Relaxed structures from a DFT study of N on O's site in amorphous In-Ga-Zn oxide (In:Ga:Zn = 1:1:4)

They can include metastable forms and reference structures, such as a clean host or a free molecule. Learned potentials proposed many of the starting structures, and made any amorphous part.

A periodic cell (Ga12In12NO83Zn48, charge +1), relaxed in r2SCAN:
156
Lattice="12.551 0 0 0 12.551 0 0 0 12.551" pbc="T T T"
O 0.611 8.833 0.118
O 7.038 9.296 0.076
Zn 12.212 3.293 0.176
O 10.496 6.191 0.544
In 0.134 6.784 0.48
In 6.864 5.908 0.644
O 8.74 11.954 0.574
Zn 3.679 5.674 0.722
Zn 1.928 10.081 0.695
O 5.682 11.916 0.679
O 10.418 2.925 0.798
Zn 2.405 2.969 0.778
O 0.166 11.484 0.764
Zn 3.812 12.378 0.774
O 5.529 2.5 1.018
O 0.681 4.839 1.03
Zn 9.343 1.299 1.129
N 2.111 4.658 1.546
O 10.047 9.708 1.457
Zn 1.112 0.448 1.553
O 2.933 1.351 1.593
O 7.954 4.386 1.564
Zn 9.907 4.629 1.649
Zn 9.886 7.77 1.699
Zn 12.02 9.807 1.742
O 5.155 6.077 1.898
O 8.003 7.24 1.919
O 2.805 11.14 1.966
Ga 6.971 2.976 2.129
Zn 6.94 8.896 2.085
O 11.934 7.773 2.245
Ga 9.187 11.133 2.211
O 7.818 1.359 2.435
Zn 6.558 12.324 2.397
In 4.311 2.26 2.834
O 10.064 0.029 2.916
O 7.551 10.65 2.995
O 5.051 0.391 3.387
Zn 2.254 4.963 3.418
O 5.629 8.375 3.438
O 0.889 0.596 3.5
O 5.889 3.369 3.6
O 10.131 5.129 3.565
Zn 8.374 6.251 3.633
Ga 5.312 6.539 3.67
O 12.548 10.554 3.66
In 2.035 11.173 3.85
Zn 11.703 12.427 3.889
In 11.56 6.781 4.007
O 2.956 3.155 4.207
O 9.647 7.655 4.2
Zn 8.88 0.884 4.285
O 0.852 5.822 4.477
O 3.658 6.068 4.481
Zn 4.455 9.341 4.473
O 6.794 5.969 4.649
O 2.612 9.286 4.663
Zn 1.872 1.662 4.799
Zn 9.758 3.846 5.006
Zn 7.183 10.555 4.992
Ga 4.796 0.084 5.15
O 8.444 2.482 5.211
Zn 2.051 7.487 5.164
Zn 6.538 2.79 5.315
O 2.941 12.487 5.283
O 11.626 3.228 5.403
Ga 12.176 9.909 5.369
O 10.35 10.139 5.427
O 5.271 10.859 5.401
Zn 3.879 4.361 5.535
O 12.492 8.104 5.469
O 10.923 0.434 5.613
O 8.184 12.095 5.606
Ga 9.31 8.65 5.672
In 0.39 4.599 6.1
O 7.548 8.987 6.098
O 5.683 1.268 6.19
Ga 11.825 1.723 6.476
Zn 7.078 5.362 6.46
Zn 9.854 11.65 6.545
O 1.114 1.473 6.647
O 5.496 4.113 6.611
O 2.29 4.127 6.748
O 0.482 10.911 6.691
O 8.97 4.605 6.752
Zn 7.293 0.525 7.027
Zn 1.941 12.181 7.004
O 2.047 7.262 7.171
O 9.831 7.918 7.245
Zn 4.769 10.662 7.311
Zn 0.048 7.654 7.375
O 5.011 8.743 7.397
O 11.917 5.769 7.484
Zn 9.899 6.056 7.526
Ga 6.77 8.205 7.632
Zn 9.317 3.02 7.897
O 11.199 2.359 8.1
Zn 2.018 2.622 8.106
Zn 2.32 5.606 8.063
O 7.091 6.448 8.08
O 6.181 11.822 8.095
Zn 3.432 8.159 8.206
Ga 4.875 3.737 8.329
O 3.352 11.684 8.271
O 8.422 1.295 8.411
O 10.245 11.071 8.379
O 3.878 2.222 8.517
Zn 12.263 10.798 8.466
O 11.99 8.819 8.757
Zn 4.789 0.564 8.916
In 9.831 8.997 9.012
O 3.915 5.198 9.069
O 7.553 9.123 9.114
O 1.242 4.535 9.309
O 1.116 1.568 9.544
O 9.984 6.296 9.52
Ga 6.768 10.794 9.489
Zn 9.489 12.529 9.501
Zn 8.094 5.476 9.603
O 8.913 3.723 9.735
O 6.167 3.911 9.662
In 11.872 5.28 9.652
O 2.48 8.805 9.716
Ga 11.887 1.979 9.773
Zn 7.481 2.33 9.853
Zn 5.425 5.83 10.181
In 3.024 10.844 10.245
O 0.66 10.915 10.215
O 5.228 7.69 10.375
O 5.223 10.787 10.433
O 5.841 1.265 10.503
O 8.1 11.527 10.531
O 11.015 0.574 10.586
In 0.504 8.744 10.553
Zn 2.549 4.897 10.697
O 11.551 3.504 10.82
O 12.309 6.824 10.971
Zn 6.982 8.193 10.963
Ga 2.089 1.522 11.082
O 9.833 8.908 11.074
Zn 3.544 7.941 11.251
O 3.104 3.075 11.422
O 7.822 6.45 11.356
Zn 9.856 6.951 11.414
O 3 0.009 11.472
Zn 9.643 3.134 11.456
In 5.247 3.016 11.562
Zn 12.215 11.966 11.558
In 7.067 0.217 11.932
O 8.144 1.985 11.883
O 2.543 6.433 11.873
O 5.241 5.061 12.018
O 3.459 9.696 12.129
Zn 8.875 10.201 12.118
Zn 5.332 10.164 12.301
O 0.856 1.79 12.522

A periodic cell (Ga12In12NO83Zn48, charge +1), relaxed in HSE06:
156
Lattice="12.551 0 0 0 12.551 0 0 0 12.551" pbc="T T T"
O 0.601 8.823 0.122
O 7.015 9.284 0.077
Zn 12.211 3.295 0.173
O 10.486 6.2 0.535
In 0.094 6.794 0.484
O 8.724 11.945 0.577
Zn 3.675 5.68 0.733
In 6.862 5.9 0.653
Zn 1.916 10.098 0.67
O 5.68 11.927 0.662
O 10.421 2.936 0.8
Zn 2.406 2.98 0.772
O 0.161 11.48 0.758
Zn 3.809 12.391 0.76
O 5.529 2.5 1.011
O 0.704 4.864 1
Zn 9.33 1.304 1.116
Zn 1.128 0.442 1.546
O 7.947 4.376 1.544
N 2.084 4.672 1.536
O 10.032 9.711 1.462
O 2.946 1.371 1.587
Zn 9.897 4.633 1.657
Zn 9.876 7.771 1.695
Zn 12.002 9.811 1.737
O 5.163 6.09 1.894
O 8.001 7.235 1.928
O 2.773 11.17 1.952
Ga 6.967 2.971 2.118
Zn 6.929 8.887 2.092
O 11.912 7.769 2.249
Ga 9.176 11.138 2.209
O 7.812 1.357 2.426
Zn 6.554 12.321 2.382
In 4.321 2.251 2.83
O 10.057 0.022 2.918
O 7.548 10.652 2.996
O 5.051 0.389 3.379
Zn 2.238 4.954 3.417
O 5.61 8.37 3.437
O 0.888 0.588 3.49
O 5.887 3.361 3.583
O 10.132 5.14 3.567
Zn 8.372 6.268 3.652
Ga 5.306 6.538 3.667
O 12.547 10.551 3.671
In 2.026 11.166 3.833
Zn 11.701 12.428 3.886
In 11.556 6.788 4.01
O 2.963 3.146 4.191
Zn 8.871 0.885 4.279
O 9.656 7.639 4.253
O 0.831 5.819 4.477
O 3.654 6.063 4.471
Zn 4.458 9.35 4.483
O 6.784 5.971 4.65
O 2.609 9.287 4.631
Zn 1.875 1.652 4.783
Zn 9.768 3.853 5.017
Zn 7.194 10.558 5
Ga 4.794 0.078 5.136
O 8.446 2.493 5.186
Zn 2.05 7.491 5.167
Zn 6.539 2.787 5.299
O 2.942 12.467 5.261
O 11.641 3.236 5.418
Ga 12.185 9.903 5.376
O 5.278 10.863 5.404
Zn 3.875 4.358 5.528
O 12.492 8.1 5.476
O 10.364 10.122 5.46
O 10.953 0.433 5.62
O 8.197 12.095 5.612
Ga 9.32 8.645 5.71
In 0.382 4.616 6.104
O 7.557 8.988 6.105
O 5.687 1.26 6.162
Ga 11.842 1.726 6.476
Zn 7.078 5.367 6.466
Zn 9.873 11.656 6.539
O 1.126 1.464 6.638
O 5.497 4.11 6.609
O 2.272 4.124 6.735
O 0.491 10.891 6.703
O 8.979 4.608 6.762
Zn 7.288 0.524 7.021
Zn 1.949 12.165 6.984
O 2.06 7.259 7.176
O 9.808 7.921 7.293
Zn 4.781 10.671 7.319
Zn 0.06 7.657 7.387
O 5.02 8.753 7.407
O 11.931 5.772 7.498
Zn 9.912 6.056 7.556
Ga 6.776 8.211 7.639
Zn 9.328 3.018 7.913
O 11.207 2.345 8.098
Zn 2.037 2.603 8.089
Zn 2.32 5.589 8.055
O 7.103 6.457 8.079
O 6.179 11.836 8.104
Zn 3.446 8.151 8.212
Ga 4.886 3.747 8.329
O 3.349 11.683 8.273
O 8.417 1.294 8.409
O 10.249 11.076 8.388
O 3.897 2.229 8.507
Zn 12.267 10.778 8.474
O 11.986 8.808 8.781
Zn 4.784 0.563 8.935
In 9.83 9.034 9.021
O 3.923 5.203 9.054
O 7.549 9.143 9.111
O 1.244 4.547 9.317
O 1.123 1.581 9.547
O 9.998 6.232 9.546
Ga 6.763 10.803 9.49
Zn 9.488 12.537 9.508
Zn 8.085 5.454 9.609
O 8.901 3.702 9.744
O 6.163 3.91 9.67
In 11.891 5.282 9.67
O 2.484 8.817 9.712
Ga 11.897 1.982 9.768
Zn 7.476 2.322 9.856
Zn 5.401 5.829 10.21
In 3.019 10.849 10.239
O 0.669 10.896 10.222
O 5.23 7.694 10.366
O 5.214 10.796 10.419
O 5.843 1.275 10.523
O 8.088 11.535 10.534
O 11.029 0.576 10.578
In 0.528 8.731 10.557
Zn 2.558 4.902 10.694
O 11.558 3.501 10.813
O 12.34 6.822 10.974
Zn 6.984 8.187 10.953
Ga 2.089 1.533 11.084
O 9.781 8.894 11.064
Zn 3.554 7.961 11.247
O 3.112 3.076 11.419
O 7.799 6.437 11.361
Zn 9.824 6.939 11.402
O 2.988 0.013 11.457
Zn 9.651 3.129 11.454
Zn 12.222 11.959 11.547
In 5.242 3.019 11.566
In 7.068 0.22 11.931
O 8.17 1.956 11.889
O 2.588 6.437 11.857
O 5.252 5.048 12.032
O 3.451 9.717 12.119
Zn 8.843 10.191 12.129
Zn 5.328 10.18 12.284
O 0.864 1.8 12.523

A periodic cell (Ga12In12NO83Zn48, net moment 1 μB), relaxed in r2SCAN:
156
Lattice="12.551 0 0 0 12.551 0 0 0 12.551" pbc="T T T"
O 6.976 9.252 0.069
O 0.592 8.784 0.168
O 0.719 4.512 0.343
O 10.514 6.148 0.484
In 0.218 6.642 0.486
O 8.691 11.901 0.537
In 6.987 5.954 0.633
O 10.338 2.86 0.734
Zn 1.86 10.146 0.683
O 5.608 11.932 0.678
Zn 2.107 3.213 0.818
O 0.123 11.419 0.789
Zn 3.765 12.534 0.769
O 5.53 2.395 0.934
Zn 3.934 5.739 0.851
Zn 9.285 1.245 1.072
O 2.74 1.515 1.478
O 7.97 4.343 1.492
O 10.05 9.668 1.512
Zn 1.095 0.393 1.554
Zn 9.932 4.58 1.6
Zn 9.982 7.723 1.663
Zn 12.013 9.744 1.723
N 3.083 4.441 1.942
O 5.381 6.471 1.889
O 8.115 7.261 1.932
O 2.735 11.27 1.935
Ga 6.939 2.947 2.047
Zn 6.927 8.848 2.092
O 11.99 7.633 2.236
Ga 9.144 11.106 2.181
O 7.782 1.335 2.397
Zn 6.457 12.368 2.405
In 4.161 2.477 2.713
O 10.036 0 2.873
O 7.492 10.683 2.954
O 4.909 0.534 3.291
O 0.851 0.566 3.509
O 5.864 3.434 3.482
Zn 2.39 5.051 3.544
O 10.205 5.107 3.504
Zn 8.475 6.238 3.618
O 5.784 8.453 3.638
Ga 5.428 6.607 3.735
O 12.549 10.493 3.673
In 2.02 11.157 3.838
Zn 11.67 12.355 3.844
In 11.633 6.765 4.059
Zn 8.873 0.876 4.252
O 9.727 7.596 4.288
O 2.985 3.106 4.401
O 0.942 5.816 4.515
Zn 4.458 9.351 4.534
O 6.908 5.948 4.634
O 3.799 6.134 4.602
O 2.62 9.277 4.639
Zn 1.863 1.62 4.788
Zn 7.153 10.555 4.943
Zn 9.789 3.841 4.96
Ga 4.745 0.145 5.056
O 8.437 2.514 5.107
Zn 6.519 2.808 5.184
Zn 2.157 7.516 5.335
O 2.91 12.444 5.288
O 11.669 3.244 5.351
Ga 12.19 9.88 5.402
O 10.367 10.135 5.424
O 5.255 10.929 5.374
O 10.886 0.432 5.549
O 12.542 8.083 5.539
Zn 3.893 4.371 5.632
O 8.17 12.095 5.58
Ga 9.329 8.654 5.691
O 5.687 1.289 6.086
In 0.417 4.588 6.13
O 7.578 9.039 6.096
Ga 11.812 1.712 6.395
Zn 7.15 5.348 6.443
Zn 9.835 11.65 6.521
O 1.088 1.44 6.631
O 5.594 4.092 6.562
O 9.04 4.604 6.718
O 0.447 10.906 6.731
O 2.279 4.148 6.858
Zn 7.238 0.524 6.982
Zn 1.918 12.15 7.007
O 2.123 7.267 7.296
O 9.801 7.926 7.278
Zn 4.723 10.661 7.286
O 5.025 8.755 7.424
O 11.954 5.775 7.514
Zn 9.934 6.068 7.522
Zn 0.174 7.671 7.471
Ga 6.791 8.226 7.589
Zn 9.282 3.015 7.879
O 11.155 2.326 8.006
Zn 2.064 2.548 8.049
O 7.154 6.477 8.027
O 6.131 11.842 8.083
Zn 2.278 5.589 8.238
Ga 4.897 3.843 8.273
O 3.336 11.709 8.277
O 8.352 1.308 8.382
O 10.2 11.066 8.357
O 3.922 2.306 8.486
Zn 3.71 7.869 8.514
Zn 12.227 10.82 8.518
O 4.128 5.501 8.721
O 11.974 8.832 8.794
Zn 4.738 0.595 8.908
In 9.812 9.01 9.025
O 7.516 9.118 9.128
O 1.124 1.595 9.486
O 1.248 4.606 9.498
O 9.978 6.31 9.536
Ga 6.719 10.799 9.46
Zn 9.414 12.531 9.472
Zn 8.051 5.535 9.571
Ga 11.867 1.913 9.655
O 8.788 3.757 9.675
O 6.057 3.917 9.725
In 11.829 5.281 9.67
Zn 7.381 2.335 9.827
O 2.462 8.76 9.788
In 3.007 10.821 10.239
O 0.666 10.947 10.247
Zn 5.284 5.786 10.273
O 5.042 7.671 10.351
O 5.201 10.707 10.437
O 10.987 0.525 10.472
O 5.771 1.267 10.495
O 8.04 11.526 10.513
In 0.467 8.778 10.607
O 11.422 3.43 10.661
Zn 6.816 8.214 10.908
O 12.429 6.789 10.969
Ga 2.045 1.512 11.081
O 9.862 8.929 11.087
Zn 1.987 4.928 11.21
O 7.786 6.535 11.306
O 3.064 0.049 11.403
Zn 9.561 3.114 11.362
Zn 9.818 6.979 11.416
Zn 3.418 7.959 11.399
O 2.961 3.109 11.485
In 5.094 3.019 11.552
Zn 12.26 12.107 11.595
O 8.141 1.915 11.807
In 6.988 0.215 11.919
O 5.307 5.068 12.091
Zn 8.807 10.182 12.076
O 2.535 6.481 12.237
O 3.419 9.737 12.183
O 0.606 1.431 12.301
Zn 5.285 10.187 12.345
Zn 12.075 3.034 12.53

A periodic cell (Ga12In12NO83Zn48, net moment 1 μB), relaxed in HSE06:
156
Lattice="12.551 0 0 0 12.551 0 0 0 12.551" pbc="T T T"
O 6.954 9.243 0.062
O 0.583 8.781 0.166
O 0.712 4.53 0.342
O 10.506 6.158 0.477
In 0.2 6.643 0.479
O 8.681 11.893 0.537
In 6.995 5.948 0.637
O 10.341 2.869 0.73
Zn 1.857 10.152 0.669
O 5.612 11.942 0.657
Zn 2.133 3.219 0.821
Zn 3.949 5.772 0.842
O 0.131 11.418 0.786
Zn 3.76 12.525 0.754
O 5.515 2.417 0.936
Zn 9.276 1.253 1.062
Zn 1.1 0.401 1.548
O 2.756 1.512 1.479
O 7.964 4.334 1.476
O 10.046 9.669 1.52
Zn 9.928 4.584 1.606
Zn 9.982 7.722 1.654
Zn 12.003 9.746 1.707
N 3.041 4.497 1.929
O 5.406 6.463 1.891
O 8.12 7.256 1.938
O 2.733 11.264 1.934
Ga 6.931 2.948 2.042
Zn 6.923 8.836 2.096
O 11.989 7.621 2.232
Ga 9.14 11.109 2.175
O 7.772 1.337 2.38
Zn 6.461 12.36 2.387
In 4.17 2.442 2.715
O 10.03 12.547 2.873
O 7.496 10.681 2.953
O 4.918 0.518 3.288
O 0.851 0.567 3.498
O 5.849 3.42 3.471
O 10.208 5.115 3.506
Zn 2.389 5.056 3.572
Zn 8.477 6.253 3.633
O 5.762 8.445 3.628
Ga 5.429 6.602 3.735
O 0.001 10.498 3.684
In 2.014 11.158 3.821
Zn 11.67 12.359 3.841
In 11.634 6.769 4.051
Zn 8.865 0.877 4.244
O 9.742 7.577 4.336
O 2.992 3.105 4.372
O 0.918 5.815 4.523
Zn 4.459 9.357 4.54
O 6.904 5.947 4.637
O 3.806 6.132 4.609
O 2.617 9.288 4.625
Zn 1.866 1.617 4.779
Zn 7.164 10.556 4.949
Ga 4.749 0.132 5.047
Zn 9.801 3.848 4.97
O 8.441 2.525 5.074
Zn 6.524 2.803 5.172
Zn 2.144 7.537 5.345
O 2.914 12.433 5.265
O 11.683 3.252 5.373
Ga 12.2 9.878 5.405
O 5.262 10.927 5.379
O 12.542 8.083 5.541
O 10.381 10.118 5.452
O 10.915 0.431 5.554
Zn 3.902 4.365 5.628
O 8.181 12.097 5.584
Ga 9.341 8.647 5.722
O 5.694 1.278 6.062
In 0.41 4.608 6.139
O 7.586 9.032 6.095
Ga 11.827 1.715 6.398
Zn 7.151 5.348 6.45
Zn 9.852 11.655 6.51
O 1.099 1.429 6.623
O 5.598 4.079 6.566
O 9.047 4.604 6.729
O 0.455 10.89 6.74
O 2.264 4.139 6.844
Zn 7.233 0.52 6.98
Zn 1.927 12.133 6.984
O 2.125 7.266 7.303
O 9.774 7.929 7.32
Zn 4.734 10.665 7.294
O 5.036 8.761 7.432
O 11.962 5.777 7.528
Zn 9.944 6.068 7.543
Zn 0.176 7.674 7.479
Ga 6.798 8.227 7.592
Zn 9.293 3.015 7.899
O 11.159 2.306 8.007
Zn 2.08 2.528 8.032
O 7.156 6.48 8.032
O 6.129 11.849 8.092
Zn 2.293 5.574 8.227
Ga 4.906 3.832 8.275
O 3.331 11.701 8.279
O 8.345 1.307 8.383
O 10.201 11.075 8.361
O 3.934 2.295 8.471
Zn 3.712 7.881 8.512
Zn 12.228 10.807 8.521
O 4.134 5.48 8.715
O 11.966 8.829 8.811
Zn 4.731 0.584 8.936
In 9.809 9.047 9.029
O 7.509 9.13 9.126
O 1.127 1.617 9.492
O 1.252 4.641 9.512
Ga 6.712 10.801 9.461
Zn 9.414 12.538 9.479
Zn 8.054 5.525 9.578
O 9.986 6.255 9.552
Ga 11.872 1.917 9.657
O 8.774 3.741 9.686
O 6.047 3.904 9.734
In 11.845 5.285 9.684
Zn 7.377 2.327 9.833
O 2.452 8.772 9.785
In 2.996 10.823 10.234
Zn 5.264 5.78 10.275
O 5.03 7.666 10.343
O 0.668 10.936 10.251
O 5.188 10.712 10.419
O 10.998 0.528 10.467
O 5.766 1.274 10.52
O 8.027 11.53 10.513
In 0.472 8.776 10.61
O 11.425 3.432 10.651
Zn 6.809 8.2 10.897
O 12.414 6.805 10.973
Ga 2.044 1.522 11.085
O 9.827 8.927 11.074
Zn 1.979 4.93 11.233
O 7.773 6.527 11.311
O 3.049 0.049 11.389
Zn 9.564 3.118 11.366
Zn 9.813 6.977 11.399
Zn 3.41 7.973 11.39
O 2.968 3.108 11.486
In 5.09 3.027 11.559
Zn 12.274 12.111 11.59
O 8.156 1.893 11.807
In 6.993 0.218 11.915
O 5.314 5.067 12.091
Zn 8.774 10.174 12.076
O 2.539 6.496 12.236
O 3.412 9.752 12.169
O 0.613 1.443 12.306
Zn 5.281 10.2 12.325
Zn 12.078 3.05 12.523

A periodic cell (Ga12In12NO83Zn48, charge -1), relaxed in r2SCAN:
156
Lattice="12.551 0 0 0 12.551 0 0 0 12.551" pbc="T T T"
O 6.966 9.249 0.062
O 0.597 8.797 0.177
O 0.644 4.538 0.266
O 10.492 6.158 0.496
In 0.221 6.642 0.485
O 8.689 11.896 0.531
In 6.985 5.966 0.633
O 10.333 2.854 0.721
Zn 1.873 10.161 0.695
O 5.604 11.918 0.688
Zn 3.773 0.015 0.815
O 0.151 11.428 0.804
O 5.608 2.322 0.892
Zn 2.108 3.33 0.886
Zn 3.933 5.722 0.905
Zn 9.301 1.23 1.046
Zn 1.095 0.439 1.546
O 2.724 1.532 1.45
O 7.975 4.338 1.452
O 10.063 9.668 1.518
Zn 9.933 4.579 1.584
Zn 9.983 7.727 1.668
Zn 12.023 9.742 1.722
O 5.395 6.575 1.872
O 8.118 7.266 1.94
Ga 6.969 2.927 2.031
N 3.214 4.371 1.999
O 2.797 11.229 1.958
Zn 6.896 8.832 2.084
O 11.995 7.628 2.24
Ga 9.139 11.099 2.173
O 7.821 1.321 2.398
Zn 6.451 12.384 2.412
In 4.171 2.575 2.705
O 7.485 10.685 2.94
O 10.049 12.531 2.869
O 4.904 0.579 3.274
O 0.854 0.552 3.51
O 5.956 3.411 3.489
Zn 2.372 5.026 3.487
O 10.2 5.091 3.5
Zn 8.476 6.233 3.615
Ga 5.419 6.632 3.732
O 5.797 8.483 3.673
O 0.003 10.476 3.675
In 2.021 11.151 3.832
Zn 11.677 12.332 3.841
In 11.646 6.75 4.058
Zn 8.886 0.863 4.247
O 9.737 7.58 4.294
O 3.016 3.052 4.482
O 0.955 5.798 4.513
Zn 4.44 9.369 4.53
O 6.903 5.969 4.627
O 3.807 6.173 4.634
O 2.607 9.274 4.66
Zn 1.871 1.599 4.791
Zn 7.14 10.539 4.922
Ga 4.738 0.169 5.032
Zn 9.791 3.832 4.958
O 8.473 2.474 5.171
Zn 6.543 2.793 5.195
Zn 2.218 7.475 5.331
O 2.912 12.421 5.293
O 11.675 3.238 5.353
Ga 12.2 9.859 5.403
O 10.377 10.122 5.424
O 5.253 10.948 5.359
O 10.895 0.413 5.544
O 12.541 8.064 5.541
Zn 3.883 4.382 5.621
O 8.172 12.073 5.567
Ga 9.331 8.647 5.687
O 5.696 1.279 6.087
In 0.429 4.581 6.132
O 7.583 9.044 6.097
Ga 11.812 1.7 6.389
Zn 7.141 5.356 6.433
Zn 9.834 11.638 6.513
O 1.083 1.416 6.641
O 5.597 4.093 6.557
O 9.035 4.612 6.705
O 0.443 10.893 6.734
O 2.275 4.152 6.891
Zn 7.245 0.506 6.969
Zn 1.916 12.131 7.006
O 2.136 7.274 7.301
O 9.789 7.918 7.276
Zn 4.722 10.674 7.268
O 5.024 8.768 7.429
O 11.958 5.771 7.515
Zn 9.943 6.059 7.516
Zn 0.191 7.669 7.47
Ga 6.787 8.231 7.584
Zn 9.269 3.004 7.854
O 11.141 2.305 7.996
Zn 2.075 2.524 8.037
O 7.145 6.481 8.021
O 6.13 11.838 8.081
Ga 4.9 3.845 8.266
Zn 2.284 5.599 8.255
O 3.335 11.705 8.281
O 8.341 1.3 8.378
O 10.184 11.062 8.355
O 3.933 2.3 8.466
Zn 3.712 7.881 8.527
Zn 12.21 10.823 8.517
O 4.137 5.503 8.718
O 11.972 8.833 8.784
Zn 4.74 0.593 8.906
In 9.808 9.002 9.02
O 7.508 9.118 9.129
O 1.133 1.621 9.502
O 1.244 4.67 9.533
O 9.964 6.312 9.526
Ga 6.709 10.799 9.463
Zn 9.398 12.531 9.478
Ga 11.868 1.904 9.644
O 8.77 3.76 9.65
Zn 8.044 5.544 9.568
O 6.044 3.914 9.733
In 11.826 5.299 9.686
Zn 7.371 2.333 9.82
O 2.447 8.762 9.796
In 3.001 10.825 10.249
O 0.655 10.952 10.244
Zn 5.269 5.781 10.286
O 10.992 0.505 10.448
O 5.022 7.67 10.351
O 5.192 10.704 10.438
O 5.762 1.269 10.493
O 8.019 11.534 10.521
O 11.403 3.426 10.629
In 0.452 8.796 10.614
Zn 6.802 8.208 10.904
O 12.321 6.848 10.987
Ga 2.039 1.522 11.119
O 9.855 8.947 11.081
Zn 9.558 3.123 11.338
Zn 1.994 4.91 11.251
O 7.787 6.544 11.302
O 3.052 0.045 11.419
Zn 9.847 6.993 11.411
Zn 3.397 7.947 11.413
O 2.957 3.113 11.487
In 5.08 3.024 11.567
Zn 12.268 12.114 11.602
O 8.18 1.881 11.762
In 6.962 0.236 11.936
O 5.307 5.075 12.104
Zn 8.781 10.192 12.056
O 3.413 9.73 12.179
O 0.558 1.407 12.277
O 2.518 6.484 12.266
Zn 5.273 10.186 12.35
Zn 12.069 3.03 12.506

A periodic cell (Ga12In12NO83Zn48, charge -1), relaxed in HSE06:
156
Lattice="12.551 0 0 0 12.551 0 0 0 12.551" pbc="T T T"
O 6.946 9.241 0.054
O 0.589 8.799 0.174
O 0.637 4.551 0.278
O 10.487 6.167 0.483
In 0.209 6.649 0.476
O 8.682 11.889 0.529
In 6.981 5.957 0.637
O 10.331 2.866 0.716
Zn 1.872 10.171 0.682
O 5.609 11.928 0.67
Zn 3.772 0.013 0.817
O 0.163 11.429 0.801
O 5.61 2.328 0.883
Zn 2.106 3.33 0.887
Zn 3.933 5.715 0.912
Zn 9.291 1.237 1.029
O 7.967 4.33 1.429
Zn 1.098 0.448 1.544
O 2.73 1.532 1.45
O 10.058 9.668 1.532
Zn 9.924 4.588 1.587
Zn 9.982 7.726 1.658
Zn 12.014 9.747 1.706
O 5.405 6.555 1.875
O 8.12 7.26 1.942
Ga 6.965 2.926 2.023
N 3.209 4.362 2.004
O 2.803 11.219 1.964
Zn 6.898 8.824 2.084
O 11.994 7.613 2.233
Ga 9.134 11.104 2.167
O 7.82 1.323 2.384
Zn 6.45 12.39 2.395
In 4.171 2.587 2.697
O 7.487 10.688 2.939
O 10.046 12.525 2.872
O 4.907 0.589 3.264
O 0.854 0.549 3.504
O 5.955 3.404 3.476
Zn 2.376 5.019 3.5
O 10.199 5.099 3.5
Zn 8.476 6.251 3.629
Ga 5.415 6.628 3.73
O 5.773 8.475 3.652
O 0.005 10.478 3.685
In 2.012 11.15 3.818
Zn 11.676 12.332 3.843
In 11.649 6.753 4.048
Zn 8.882 0.864 4.24
O 9.752 7.562 4.338
O 3.024 3.045 4.48
O 0.933 5.787 4.507
Zn 4.441 9.388 4.515
O 6.896 5.975 4.632
O 3.804 6.169 4.633
O 2.608 9.281 4.643
Zn 1.877 1.59 4.786
Zn 7.152 10.547 4.927
Ga 4.738 0.169 5.013
Zn 9.803 3.838 4.968
O 8.478 2.484 5.143
Zn 6.547 2.788 5.18
Zn 2.225 7.487 5.337
O 2.916 12.406 5.273
O 11.689 3.245 5.375
Ga 12.212 9.851 5.405
O 5.259 10.953 5.352
O 12.544 8.058 5.54
O 10.392 10.104 5.454
O 10.923 0.413 5.553
Zn 3.887 4.373 5.626
O 8.186 12.076 5.574
Ga 9.342 8.64 5.714
O 5.703 1.27 6.061
In 0.423 4.601 6.134
O 7.589 9.038 6.09
Ga 11.827 1.704 6.395
Zn 7.141 5.357 6.439
Zn 9.852 11.642 6.507
O 1.092 1.403 6.639
O 5.601 4.085 6.564
O 9.042 4.614 6.716
O 0.453 10.873 6.742
O 2.255 4.147 6.886
Zn 7.241 0.505 6.966
Zn 1.926 12.113 6.987
O 2.143 7.275 7.306
O 9.758 7.922 7.316
Zn 4.732 10.681 7.267
O 5.037 8.777 7.439
O 11.968 5.773 7.526
Zn 9.956 6.062 7.536
Zn 0.199 7.672 7.473
Ga 6.796 8.236 7.585
Zn 9.28 3.006 7.874
O 11.146 2.289 8
Zn 2.086 2.508 8.026
O 7.145 6.488 8.024
O 6.129 11.845 8.086
Zn 2.295 5.589 8.247
Ga 4.907 3.835 8.271
O 3.331 11.696 8.283
O 8.337 1.301 8.378
O 10.186 11.07 8.362
O 3.942 2.291 8.45
Zn 3.72 7.895 8.531
Zn 12.212 10.809 8.519
O 4.14 5.482 8.717
O 11.965 8.827 8.799
Zn 4.732 0.585 8.926
In 9.807 9.036 9.024
O 7.502 9.131 9.126
O 1.136 1.641 9.511
O 1.248 4.701 9.547
O 9.975 6.264 9.543
Ga 6.702 10.803 9.462
Zn 9.399 12.54 9.488
Ga 11.874 1.91 9.648
Zn 8.045 5.537 9.571
O 8.756 3.75 9.659
O 6.034 3.901 9.743
In 11.842 5.306 9.698
Zn 7.366 2.326 9.824
O 2.442 8.771 9.799
In 2.995 10.826 10.246
O 0.657 10.94 10.247
Zn 5.249 5.773 10.292
O 5.007 7.662 10.348
O 11.003 0.512 10.447
O 5.181 10.707 10.422
O 5.755 1.274 10.511
O 8.005 11.539 10.52
O 11.405 3.432 10.619
In 0.461 8.793 10.615
Zn 6.79 8.199 10.892
O 12.333 6.856 10.987
Ga 2.041 1.53 11.125
O 9.819 8.942 11.069
Zn 9.555 3.132 11.34
Zn 1.99 4.917 11.268
O 7.766 6.535 11.306
O 3.034 0.041 11.412
Zn 9.826 6.99 11.398
Zn 3.389 7.955 11.416
O 2.962 3.114 11.489
In 5.074 3.028 11.574
Zn 12.286 12.12 11.596
O 8.199 1.854 11.754
In 6.962 0.241 11.93
O 5.307 5.069 12.105
Zn 8.746 10.188 12.051
O 3.408 9.742 12.168
O 0.563 1.424 12.282
O 2.52 6.493 12.28
Zn 5.268 10.202 12.333
Zn 12.062 3.044 12.495
